Relaxed structures from a DFT study of these cases:
- WF6 adsorbed on a full inhibitor layer of acetic acid (bound by AcOH + OH* → C2H3O2* + H2O; 5.4 per nm²) on amorphous Al2O3 with 7.2 OH per nm²
- the reaction [C2H3O2]* + WF6 → F* + [C2H3O2]WF5* at a full inhibitor layer of acetic acid (bound by AcOH + OH* → C2H3O2* + H2O; 5.4 per nm²) on amorphous Al2O3 with 7.2 OH per nm²
- the reaction WF6 → WF5* + F* at a full inhibitor layer of acetic acid (bound by AcOH + OH* → C2H3O2* + H2O; 5.4 per nm²) on amorphous Al2O3 with 7.2 OH per nm²
- the reaction O-H* + WF6 → O-WF5* + HF at a full inhibitor layer of acetic acid (bound by AcOH + OH* → C2H3O2* + H2O; 5.4 per nm²) on amorphous Al2O3 with 7.2 OH per nm²
- WF6 adsorbed on a full inhibitor layer of acetic acid (bound by AcOH + OH* → C2H3O2* + H2O; 5.4 per nm²), less one molecule per cell, on amorphous Al2O3 with 7.2 OH per nm²
- the reaction [C2H3O2]* + WF6 → F* + [C2H3O2]WF5* at a full inhibitor layer of acetic acid (bound by AcOH + OH* → C2H3O2* + H2O; 5.4 per nm²), less one molecule per cell, on amorphous Al2O3 with 7.2 OH per nm²
- the reaction O-H* + WF6 → O-WF5* + HF at a full inhibitor layer of acetic acid (bound by AcOH + OH* → C2H3O2* + H2O; 5.4 per nm²), less one molecule per cell, on amorphous Al2O3 with 7.2 OH per nm²
- the reaction WF6 → WF5* + F* at a full inhibitor layer of acetic acid (bound by AcOH + OH* → C2H3O2* + H2O; 5.4 per nm²), less one molecule per cell, on amorphous Al2O3 with 7.2 OH per nm²

They can include metastable forms and reference structures, such as a clean host or a free molecule. Learned potentials proposed many of the starting structures, and made any amorphous part.

A slab (Al36C10F6H24O66W), relaxed in r2SCAN+rVV10 with the first 52 atoms held:
143
Lattice="10.3634 0 0 -0.0736 10.699 0 0 0 27.5" pbc="T T F"
H 0.559 4.656 6
H 9.607 0.713 6.199
H 5.632 10.403 6.731
O 0.467 5.129 6.829
O 9.748 10.666 6.761
H 9.216 6.821 7.071
O 5.081 10.394 7.52
H 5.85 3.325 7.611
H 1.074 0.032 7.696
O 8.667 6.339 7.703
O 9.895 2.857 7.856
O 7.309 9.059 7.923
O 7.394 1.112 8.008
O 5.21 2.731 8.013
O 2.407 3.369 8.13
Al 9.449 4.684 8.081
Al 1.776 5.05 8.104
O 2.843 6.349 8.106
Al 8.641 10.293 8.097
O 1.708 0.529 8.281
Al 1.059 2.227 8.485
Al 5.694 1.061 8.626
O 7.882 4.029 8.639
O 9.609 8.793 8.656
Al 8.473 2.212 8.85
Al 5.698 9.097 8.78
Al 8.071 7.672 8.858
O 3.776 9.044 9.201
Al 3.864 3.176 9.336
O 0.419 4.942 9.326
O 9.387 0.712 9.424
Al 3.141 7.388 9.432
O 4.031 1.361 9.509
O 6.329 7.542 9.528
Al 2.936 10.63 9.5
O 5.972 10.427 9.972
Al 6.879 4.149 10.114
O 0.801 2.328 10.245
O 5.134 4.168 10.174
Al 10.305 8.272 10.16
O 1.593 7.613 10.329
O 9.011 7.104 10.36
O 7.605 2.534 10.503
O 2.728 4.054 10.619
Al 0.226 0.58 10.739
O 4.096 6.629 10.674
Al 0.954 4.024 10.781
O 1.936 10.629 10.955
O 7.274 5.504 11.122
Al 5.875 6.843 11.183
O 9.971 9.604 11.252
Al 4.009 4.947 11.604
Al 5.89 10.172 11.631
Al 8.887 5.889 11.661
O 10.034 4.504 11.924
Al 8.065 1.861 12.098
Al 1.993 7.331 12.112
O 6.376 8.495 12.126
O 9.745 1.262 12.284
O 2.413 5.672 12.516
O 4.412 10.615 12.482
O 6.842 0.681 12.555
O 5.278 5.939 12.609
Al 2.578 10.405 12.717
O 4.519 3.625 12.791
O 0.336 7.517 12.817
Al 10.041 9.161 12.93
O 2.896 8.538 13.064
O 2.314 1.448 13.233
O 7.722 3.208 13.208
O 8.565 5.912 13.401
O 0.883 10.195 13.604
Al 0.454 1.198 13.831
Al 3.504 2.575 13.775
Al 6.059 3.455 13.755
Al 9.441 4.287 13.791
Al 6.906 8.566 13.848
O 8.689 8.582 13.937
Al 5.438 0.394 13.989
Al 2.102 5.42 14.237
O 0.178 2.901 14.326
Al 5.095 6.109 14.301
Al 9.633 6.956 14.41
O 5.12 2.045 14.499
H 1.505 3.346 14.614
O 0.4 5.545 14.593
O 2.483 3.74 14.656
O 5.528 7.775 14.655
Al 3.7 8.317 14.725
O 6.684 10.115 14.707
O 3.437 6.399 14.829
O 3.972 10.185 14.853
O 6.085 4.804 14.965
O 9.385 0.91 15.224
O 8.697 4.011 15.514
H 3.489 10.564 15.605
O 0.242 8.064 15.737
O 8.3 6.7 15.821
Al 7.985 10.621 15.774
O 1.932 1.21 15.919
Al 9.626 2.562 15.978
Al 7.495 5.122 16.049
F 2.97 8.404 16.261
H 8.151 7.493 16.373
O 7.035 0.978 16.833
C 1.838 2.111 16.774
H 0.434 5.734 16.897
C 0.671 7.841 16.859
O 8.184 9.215 16.886
O 0.747 2.759 16.993
H 3.902 1.956 17.343
H 3.217 3.599 17.372
O 8.581 2.406 17.537
H 1.989 6.371 17.503
C 0.905 6.519 17.48
C 3.023 2.546 17.588
O 6.696 5.045 17.63
C 7.521 1.771 17.715
O 0.904 8.899 17.657
C 8.32 9.455 18.191
F 3.223 10.289 18.155
H 0.538 6.502 18.506
O 8.831 10.474 18.61
H 2.791 2.466 18.651
H 5.908 2.639 18.737
C 7.418 5.219 18.724
O 8.635 5.291 18.697
H 6.843 8.007 18.706
C 6.735 1.961 18.964
F 1.113 0.516 19.103
H 8.498 7.533 19.08
C 7.8 8.374 19.08
W 1.842 9.569 19.137
F 2.779 7.972 19.231
H 6.312 1.011 19.284
H 7.361 2.392 19.74
H 5.847 6.122 19.853
C 6.607 5.351 19.983
H 7.704 8.744 20.098
H 6.074 4.422 20.183
F 0.525 8.903 20.25
F 2.756 10.034 20.674
H 7.251 5.589 20.824

A slab (Al36C10F6H24O66W), relaxed in r2SCAN+rVV10 with the first 52 atoms held:
143
Lattice="10.3634 0 0 -0.0736 10.699 0 0 0 27.5" pbc="T T F"
H 0.559 4.656 6
H 9.607 0.713 6.199
H 5.632 10.403 6.731
O 0.467 5.129 6.829
O 9.748 10.666 6.761
H 9.216 6.821 7.071
O 5.081 10.394 7.52
H 5.85 3.325 7.611
H 1.074 0.032 7.696
O 8.667 6.339 7.703
O 9.895 2.857 7.856
O 7.309 9.059 7.923
O 7.394 1.112 8.008
O 5.21 2.731 8.013
O 2.407 3.369 8.13
Al 9.449 4.684 8.081
Al 1.776 5.05 8.104
O 2.843 6.349 8.106
Al 8.641 10.293 8.097
O 1.708 0.529 8.281
Al 1.059 2.227 8.485
Al 5.694 1.061 8.626
O 7.882 4.029 8.639
O 9.609 8.793 8.656
Al 8.473 2.212 8.85
Al 5.698 9.097 8.78
Al 8.071 7.672 8.858
O 3.776 9.044 9.201
Al 3.864 3.176 9.336
O 0.419 4.942 9.326
O 9.387 0.712 9.424
Al 3.141 7.388 9.432
O 4.031 1.361 9.509
O 6.329 7.542 9.528
Al 2.936 10.63 9.5
O 5.972 10.427 9.972
Al 6.879 4.149 10.114
O 0.801 2.328 10.245
O 5.134 4.168 10.174
Al 10.305 8.272 10.16
O 1.593 7.613 10.329
O 9.011 7.104 10.36
O 7.605 2.534 10.503
O 2.728 4.054 10.619
Al 0.226 0.58 10.739
O 4.096 6.629 10.674
Al 0.954 4.024 10.781
O 1.936 10.629 10.955
O 7.274 5.504 11.122
Al 5.875 6.843 11.183
O 9.971 9.604 11.252
Al 4.009 4.947 11.604
Al 5.891 10.17 11.633
Al 8.889 5.884 11.656
O 10.034 4.499 11.922
Al 8.062 1.863 12.099
Al 1.993 7.333 12.113
O 6.371 8.493 12.134
O 9.742 1.262 12.282
O 2.414 5.674 12.519
O 4.411 10.616 12.48
O 6.838 0.685 12.554
O 5.278 5.939 12.614
Al 2.578 10.405 12.716
O 4.519 3.625 12.788
O 0.334 7.517 12.816
Al 10.041 9.164 12.927
O 2.892 8.54 13.069
O 2.312 1.451 13.23
O 7.722 3.208 13.216
O 8.563 5.901 13.394
O 0.885 10.196 13.601
Al 0.453 1.198 13.819
Al 3.503 2.576 13.773
Al 6.056 3.457 13.758
Al 9.441 4.283 13.794
Al 6.901 8.565 13.863
O 8.684 8.597 13.919
Al 5.431 0.397 13.987
Al 2.095 5.424 14.239
O 0.177 2.897 14.324
Al 5.083 6.117 14.305
Al 9.626 6.959 14.394
O 5.117 2.048 14.5
H 1.514 3.348 14.617
O 0.391 5.537 14.586
O 2.486 3.744 14.653
O 5.51 7.784 14.663
Al 3.681 8.327 14.742
O 6.675 10.125 14.708
O 3.426 6.405 14.84
O 3.963 10.196 14.859
O 6.075 4.805 14.976
O 9.4 0.899 15.22
O 8.697 3.992 15.542
H 3.454 10.592 15.586
O 8.253 6.721 15.74
O 0.205 8.037 15.734
Al 7.998 10.602 15.764
O 1.962 1.218 15.925
Al 9.651 2.547 15.979
Al 7.5 5.131 16.03
F 2.942 8.429 16.274
H 8.227 7.417 16.421
C 1.87 2.124 16.775
O 7.082 0.986 16.853
H 0.497 5.704 16.876
C 0.61 7.821 16.869
O 8.196 9.249 16.895
O 0.781 2.782 16.978
H 3.932 1.972 17.357
H 3.231 3.611 17.417
H 1.987 6.425 17.548
C 0.898 6.508 17.486
O 8.682 2.331 17.589
C 3.045 2.551 17.605
H 6.139 7.847 17.566
C 7.581 1.753 17.748
O 6.832 5.077 17.666
O 0.783 8.874 17.671
H 5.555 9.474 17.808
C 7.633 9.316 18.122
C 6.253 8.726 18.199
F 2.961 10.386 18.254
H 0.485 6.474 18.493
O 8.4 6.374 18.598
H 2.807 2.443 18.664
C 7.371 5.725 18.69
H 6.077 2.792 18.767
F 0.699 0.489 19.02
C 6.788 1.989 18.984
O 8.181 9.867 19.045
H 5.987 8.506 19.23
W 1.567 9.622 19.197
H 6.237 1.094 19.26
F 2.618 8.104 19.377
H 7.443 2.305 19.791
H 5.536 5.826 19.777
C 6.588 5.611 19.965
H 6.644 4.586 20.335
F 0.288 8.867 20.274
H 6.99 6.287 20.714
F 2.366 10.248 20.74
